Relaxed structures from a DFT study of the aqueous half-reaction [VO2Cl(H2O)3] + e⁻ ⇌ [VOCl(OH)2(H2O)]⁻ + H2O

They can include metastable forms and fragments. Learned potentials proposed many of the starting structures.

A dissolved species (1 Cl, 4 H, 4 O and 1 V atoms, charge -1, doublet), relaxed in B3LYP-D4 in a continuum of water:
10
pbc="F F F"
V -0.529 0.169 0.131
Cl -1.168 2.423 -0.357
O -1.89 -0.412 0.787
O 0.784 0.8 1.339
O -0.281 -0.164 -1.715
O 0.613 -1.636 0.307
H 0.735 1.754 1.502
H -0.593 0.556 -2.284
H 1.415 -1.515 0.843
H 0.914 -1.975 -0.552

A dissolved species (1 Cl, 2 H, 3 O and 1 V atoms, charge -1, doublet), relaxed in B3LYP-D4 in a continuum of water:
7
pbc="F F F"
V -0.288 0.277 -0.349
Cl 0.311 -1.698 -1.37
O 1.363 0.764 0.354
O -0.773 1.316 -1.498
O -1.471 -0.093 0.998
H 2.117 0.179 0.177
H -1.26 -0.745 1.687

A dissolved species (1 Cl, 4 H, 4 O and 1 V atoms, charge -1, doublet), relaxed in B3LYP-D4 in a continuum of water:
10
pbc="F F F"
V -0.221 -0.248 0.359
Cl -1.694 -0.857 -1.426
O -0.112 -1.487 1.389
O -1.553 0.927 1.038
O 1.058 1.093 0.747
O 1.289 -0.783 -1.057
H -2.443 0.666 0.758
H 0.701 1.805 1.299
H 1.993 -0.119 -1.155
H 0.983 -0.998 -1.953

A dissolved species (1 Cl, 2 H, 3 O and 1 V atoms, charge -1, doublet), relaxed in B3LYP-D4 in a continuum of water:
7
pbc="F F F"
V 0.45 -0.261 -0.109
Cl -0.254 0.666 -2.096
O 0.23 1.219 0.995
O 2.018 -0.656 -0.255
O -0.706 -1.59 0.389
H -1.656 -1.418 0.495
H -0.082 2.039 0.581

A dissolved species (1 Cl, 4 H, 4 O and 1 V atoms, charge -1, doublet), relaxed in B3LYP-D4 in a continuum of water:
10
pbc="F F F"
V 0.056 -0.12 -0.139
Cl 0.197 1.728 1.579
O 1.805 0.258 -0.553
O 0.024 -1.453 -1.402
O -1.218 0.893 -0.95
O -0.244 -1.235 1.267
H 2.157 0.984 -0.011
H -0.822 -1.925 -1.481
H -1.524 1.639 -0.407
H -0.432 -0.769 2.098

A dissolved species (1 Cl, 6 H, 5 O and 1 V atoms, charge -1, doublet), relaxed in B3LYP-D4 in a continuum of water:
13
pbc="F F F"
V -0.14 -0.516 -0.063
Cl -0.776 0.47 2.28
O -0.864 -2.155 0.418
O 0.308 -1.202 -1.712
O -1.669 0.391 -0.548
O 0.793 1.457 -0.788
O 1.511 -0.634 0.745
H -1.221 -2.131 1.321
H 0.159 2.192 -0.812
H -1.982 1.036 0.106
H 1.603 -0.116 1.561
H 1.525 1.761 -0.228
H 0.754 -0.551 -2.279

A dissolved species (1 Cl, 2 H, 3 O and 1 V atoms, charge -1, doublet), relaxed in B3LYP-D4 in a continuum of water:
7
pbc="F F F"
V 0.317 -0.042 -0.124
Cl -0.768 0.425 -2.103
O 0.12 1.416 0.974
O 1.779 -0.637 -0.493
O -0.802 -1.395 0.498
H -1.55 -1.643 -0.068
H 0.904 1.875 1.315

A dissolved species with 12 outer waters (1 Cl, 28 H, 16 O and 1 V atoms, charge -1, doublet), relaxed in B3LYP-D4 in a continuum of water:
46
pbc="F F F"
V -0.514 0.366 0.918
Cl -0.884 2.708 1.361
O -1.481 -0.278 2.053
O 1.3 0.674 1.434
O -1.188 0.552 -0.835
O 0.148 -1.442 0.189
H 1.438 1.579 1.753
H -1.64 1.374 -1.135
H 0.78 -1.983 0.737
H 0.39 -1.563 -0.76
O 0.695 -1.954 -2.494
H 0.929 -1.028 -2.722
H -0.287 -1.973 -2.599
O 3.049 0.197 -0.641
H 3.087 -0.781 -0.716
H 2.453 0.362 0.13
O 2.977 -2.663 -0.914
H 2.195 -2.608 -1.499
H 2.612 -2.94 -0.054
O -2.319 2.724 -2.184
H -2.679 3.368 -1.537
H -1.448 3.085 -2.466
O -3.32 4.253 -0.049
H -2.629 3.844 0.512
H -3.113 5.2 -0.043
O 0.284 3.446 -2.93
H 0.392 3.656 -3.87
H 0.667 2.54 -2.822
O -2.021 -1.525 -2.334
H -2.448 -1.155 -3.121
H -1.772 -0.736 -1.778
O -0.615 -2.671 3.322
H -0.95 -1.853 2.895
H -1.322 -3.322 3.2
O 1.051 0.847 -2.456
H 1.818 0.702 -1.849
H 0.259 0.733 -1.873
O 3.037 -0.837 2.836
H 2.41 -0.248 2.336
H 3.899 -0.696 2.416
O -3.718 -0.389 3.691
H -3.437 -0.95 4.429
H -2.93 -0.346 3.106
O 1.681 -2.957 1.775
H 0.903 -3.03 2.376
H 2.26 -2.282 2.21

A dissolved species with 12 outer waters (1 Cl, 28 H, 16 O and 1 V atoms, charge -1, doublet), relaxed in B3LYP-D4 in a continuum of water:
46
pbc="F F F"
V 0.458 1.549 -0.945
Cl -1.401 2.83 -1.914
O -0.468 0.577 0.005
O 1.126 3.104 -0.171
O 0.877 0.903 -2.664
O 2.295 0.788 -0.42
H 0.557 3.897 -0.158
H 0.247 1.094 -3.387
H 2.543 0.946 0.533
H 2.463 -0.186 -0.593
O -3.104 0.79 0.857
H -2.188 0.757 0.497
H -3.588 0.12 0.352
O 2.794 1.122 2.204
H 3.48 0.518 2.526
H 1.933 0.714 2.483
O 0.748 -3.292 0.11
H 0.708 -4.223 -0.153
H -0.031 -2.852 -0.324
O -2.282 -2.774 3.42
H -2.818 -3.106 2.684
H -2.408 -1.79 3.407
O -1.065 1.44 -4.757
H -0.699 2.025 -5.438
H -1.422 2.046 -4.078
O -2.381 -0.033 3.418
H -1.413 0.078 3.285
H -2.753 0.249 2.55
O -1.291 -1.866 -0.949
H -1.249 -1.825 -1.917
H -1.01 -0.968 -0.648
O 2.82 -1.766 -0.92
H 2.113 -2.347 -0.555
H 2.645 -1.723 -1.891
O 2.241 -1.211 -3.536
H 1.716 -0.417 -3.228
H 1.593 -1.795 -3.958
O 0.437 -2.67 2.796
H 0.547 -2.958 1.861
H -0.519 -2.806 2.996
O 0.324 0.056 2.625
H 0.422 -0.931 2.677
H 0.042 0.232 1.699
O -0.678 5.427 -0.217
H -1.181 5.474 0.611
H -1.181 4.802 -0.775
